Relaxed crystal structures

MnNi2Bi (P4/mmm), relaxed in r2SCAN+rVV10:
{"group": "P4/mmm", "cell": {"a": 4.048, "c": 3.594}, "sites": [["Mn", "1a", 0, 0, 0], ["Ni", "2e", 0, 0.5, 0.5], ["Bi", "1c", 0.5, 0.5, 0]]}

MnNi2Bi (Fm-3m), relaxed in r2SCAN+rVV10:
{"group": "Fm-3m", "cell": {"a": 6.168}, "sites": [["Mn", "4a", 0, 0, 0], ["Bi", "4b", 0.5, 0.5, 0.5], ["Ni", "8c", 0.25, 0.25, 0.25]]}

MnNi2Bi (P63/mmc), relaxed in r2SCAN+rVV10:
{"group": "P6_3/mmc", "cell": {"a": 4.197, "c": 7.961}, "sites": [["Mn", "2a", 0, 0, 0], ["Ni", "4f", "1/3", "2/3", 0.0878], ["Bi", "2d", "1/3", "2/3", 0.75]]}

MnNi2Bi (P-3m1), relaxed in r2SCAN+rVV10:
{"group": "P-3m1", "cell": {"a": 4.109, "c": 76.901}, "sites": [["Ni", "1a", 0, 0, 0], ["Mn", "2d", "1/3", "2/3", 0.0109], ["Ni", "2d", "2/3", "1/3", 0.0218], ["Mn", "2c", 0, 0, 0.0328], ["Ni", "2d", "1/3", "2/3", 0.0437], ["Mn", "2d", "2/3", "1/3", 0.0546], ["Ni", "2c", 0, 0, 0.0655], ["Mn", "2d", "1/3", "2/3", 0.0765], ["Ni", "2d", "2/3", "1/3", 0.0874], ["Mn", "2c", 0, 0, 0.0983], ["Ni", "2d", "1/3", "2/3", 0.1092], ["Mn", "2d", "2/3", "1/3", 0.1202], ["Ni", "2c", 0, 0, 0.131], ["Mn", "2d", "1/3", "2/3", 0.1421], ["Ni", "2d", "2/3", "1/3", 0.1529], ["Mn", "2c", 0, 0, 0.1637], ["Ni", "2d", "1/3", "2/3", 0.1748], ["Mn", "2d", "2/3", "1/3", 0.1856], ["Ni", "2c", 0, 0, 0.1955], ["Bi", "2d", "1/3", "2/3", 0.2121], ["Ni", "2c", 0, 0, 0.2298], ["Bi", "2d", "2/3", "1/3", 0.2467], ["Ni", "2c", 0, 0, 0.2634], ["Bi", "2d", "1/3", "2/3", 0.2804], ["Ni", "2c", 0, 0, 0.2972], ["Bi", "2d", "2/3", "1/3", 0.3141], ["Ni", "2c", 0, 0, 0.331], ["Bi", "2d", "1/3", "2/3", 0.3479], ["Ni", "2c", 0, 0, 0.3648], ["Bi", "2d", "2/3", "1/3", 0.3817], ["Ni", "2c", 0, 0, 0.3986], ["Bi", "2d", "1/3", "2/3", 0.4155], ["Ni", "2c", 0, 0, 0.4324], ["Bi", "2d", "2/3", "1/3", 0.4493], ["Ni", "2c", 0, 0, 0.4662], ["Bi", "2d", "1/3", "2/3", 0.4831], ["Ni", "1b", 0, 0, 0.5]]}

MnNi2 (Immm), relaxed in r2SCAN+rVV10:
{"group": "Immm", "cell": {"a": 2.562, "b": 7.61, "c": 3.459}, "sites": [["Mn", "2a", 0, 0, 0], ["Ni", "4g", 0, 0.3315, 0]]}

MnNi2Bi (Pmmn), relaxed in r2SCAN+rVV10:
{"group": "Pmmn", "origin": 1, "cell": {"a": 3.545, "b": 3.487, "c": 100.107}, "sites": [["Mn", "2b", 0, 0.5, 0], ["Ni", "2a", 0, 0, 0.0181], ["Ni", "2a", 0, 0, 0.9819], ["Mn", "2b", 0, 0.5, 0.0362], ["Mn", "2b", 0, 0.5, 0.9638], ["Ni", "2a", 0, 0, 0.0542], ["Ni", "2a", 0, 0, 0.9458], ["Mn", "2b", 0, 0.5, 0.0726], ["Mn", "2b", 0, 0.5, 0.9277], ["Ni", "2a", 0, 0, 0.0905], ["Ni", "2a", 0, 0, 0.9095], ["Mn", "2b", 0, 0.5, 0.1084], ["Ni", "2b", 0, 0.5, 0.8917], ["Ni", "2a", 0, 0, 0.1261], ["Ni", "2a", 0, 0, 0.8739], ["Mn", "2b", 0, 0.5, 0.1439], ["Ni", "2b", 0, 0.5, 0.8561], ["Ni", "2a", 0, 0, 0.1616], ["Ni", "2a", 0, 0, 0.8384], ["Mn", "2b", 0, 0.5, 0.1794], ["Ni", "2b", 0, 0.5, 0.8206], ["Ni", "2a", 0, 0, 0.1972], ["Ni", "2a", 0, 0, 0.8028], ["Mn", "2b", 0, 0.5, 0.2147], ["Ni", "2b", 0, 0.5, 0.7848], ["Ni", "2a", 0, 0, 0.2325], ["Ni", "2a", 0, 0, 0.7673], ["Bi", "2b", 0, 0.5, 0.2524], ["Bi", "2a", 0, 0, 0.284], ["Bi", "2b", 0, 0.5, 0.6889], ["Bi", "2a", 0, 0, 0.658], ["Bi", "2b", 0, 0.5, 0.3695], ["Bi", "2a", 0, 0, 0.4005], ["Bi", "2b", 0, 0.5, 0.5721], ["Bi", "2a", 0, 0, 0.541], ["Bi", "2b", 0, 0.5, 0.486]]}

MnNi2Bi (C2/m), relaxed in r2SCAN+rVV10:
{"group": "C2/m", "cell": {"a": 8.665, "b": 4.989, "c": 64.911, "beta": 90.94}, "sites": [["Mn", "2a", 0, 0, 0], ["Mn", "2b", 0, 0.5, 0], ["Ni", "4e", 0.25, 0.25, 0], ["Mn", "4i", 0.3312, 0, 0.0323], ["Mn", "4i", 0.8304, 0, 0.0325], ["Ni", "8j", 0.5809, 0.2497, 0.0321], ["Mn", "4i", 0.6606, 0, 0.065], ["Mn", "4i", 0.1617, 0, 0.0641], ["Ni", "8j", 0.9127, 0.2506, 0.0644], ["Mn", "4i", -0.0029, 0, 0.0967], ["Ni", "4i", 0.498, 0, 0.0964], ["Ni", "8j", 0.2493, 0.2501, 0.0964], ["Mn", "4i", 0.3366, 0, 0.1278], ["Ni", "4i", 0.836, 0, 0.1281], ["Ni", "8j", 0.5865, 0.2498, 0.1279], ["Mn", "4i", 0.6742, 0, 0.1598], ["Ni", "4i", 0.1749, 0, 0.1592], ["Ni", "8j", 0.9238, 0.2507, 0.1592], ["Mn", "4i", 0.0121, 0, 0.19], ["Ni", "4i", 0.509, 0, 0.191], ["Ni", "8j", 0.2629, 0.2469, 0.1912], ["Mn", "4i", 0.3496, 0, 0.2254], ["Ni", "4i", 0.8544, 0, 0.2214], ["Ni", "8j", 0.5975, 0.2544, 0.2213], ["Bi", "4i", 0.6923, 0, 0.2548], ["Bi", "4i", 0.3399, 0, 0.2791], ["Bi", "4i", 0.04, 0, 0.3037], ["Bi", "4i", 0.6544, 0, 0.3304], ["Bi", "4i", 0.3662, 0, 0.3561], ["Bi", "4i", 0.9807, 0, 0.3824], ["Bi", "4i", 0.6953, 0, 0.4084], ["Bi", "4i", 0.3105, 0, 0.4345], ["Bi", "4i", 0.0266, 0, 0.4608], ["Bi", "4i", 0.6417, 0, 0.4868]]}

MnNi2Bi (Pmna), relaxed in r2SCAN+rVV10:
{"group": "Pmna", "cell": {"a": 4.974, "b": 56.967, "c": 5.016}, "sites": [["Mn", "2a", 0, 0, 0], ["Mn", "2b", 0.5, 0, 0], ["Mn", "4h", 0, 0.0632, 0], ["Mn", "4h", 0, 0.0637, 0.5], ["Mn", "4h", 0, 0.1263, 0.4999], ["Mn", "4h", 0, 0.1882, 0.5004], ["Ni", "4g", 0.25, 0.0316, 0.25], ["Ni", "4g", 0.25, 0.0951, 0.25], ["Ni", "4g", 0.25, 0.1575, 0.25], ["Ni", "4g", 0.25, 0.2194, 0.25], ["Ni", "4g", 0.25, 0.7804, 0.25], ["Ni", "4g", 0.25, 0.8426, 0.25], ["Ni", "4g", 0.25, 0.9049, 0.25], ["Ni", "4g", 0.25, 0.9684, 0.25], ["Ni", "4h", 0, 0.1263, 0.9999], ["Ni", "4h", 0, 0.1891, 0.9997], ["Bi", "4h", 0, 0.2542, 0.4978], ["Bi", "4h", 0, 0.3067, 0.9404], ["Bi", "4h", 0, 0.3602, 0.0584], ["Bi", "4h", 0, 0.4172, 0.9392], ["Bi", "4h", 0, 0.4718, 0.0602]]}

MnNi2Bi (P21/m), relaxed in r2SCAN+rVV10:
{"group": "P2_1/m", "cell": {"a": 5.718, "b": 4.041, "c": 22.558, "beta": 93.06}, "sites": [["Mn", "2e", 0.0076, 0.25, 0.0442], ["Mn", "2e", 0.4759, 0.25, 0.8573], ["Mn", "2e", 0.511, 0.25, 0.0443], ["Mn", "2e", 0.9642, 0.25, 0.8573], ["Ni", "2e", 0.0633, 0.25, 0.2189], ["Ni", "2e", 0.2022, 0.25, 0.7697], ["Ni", "2e", 0.2399, 0.25, 0.9516], ["Ni", "2e", 0.2772, 0.25, 0.1289], ["Ni", "2e", 0.5288, 0.25, 0.2189], ["Ni", "2e", 0.6463, 0.25, 0.51], ["Ni", "2e", 0.7401, 0.25, 0.9528], ["Ni", "2e", 0.7784, 0.25, 0.1349], ["Bi", "2e", 0.1541, 0.25, 0.5488], ["Bi", "2e", 0.3604, 0.25, 0.4115], ["Bi", "2e", 0.6929, 0.25, 0.7302], ["Bi", "2e", 0.815, 0.25, 0.3127]]}
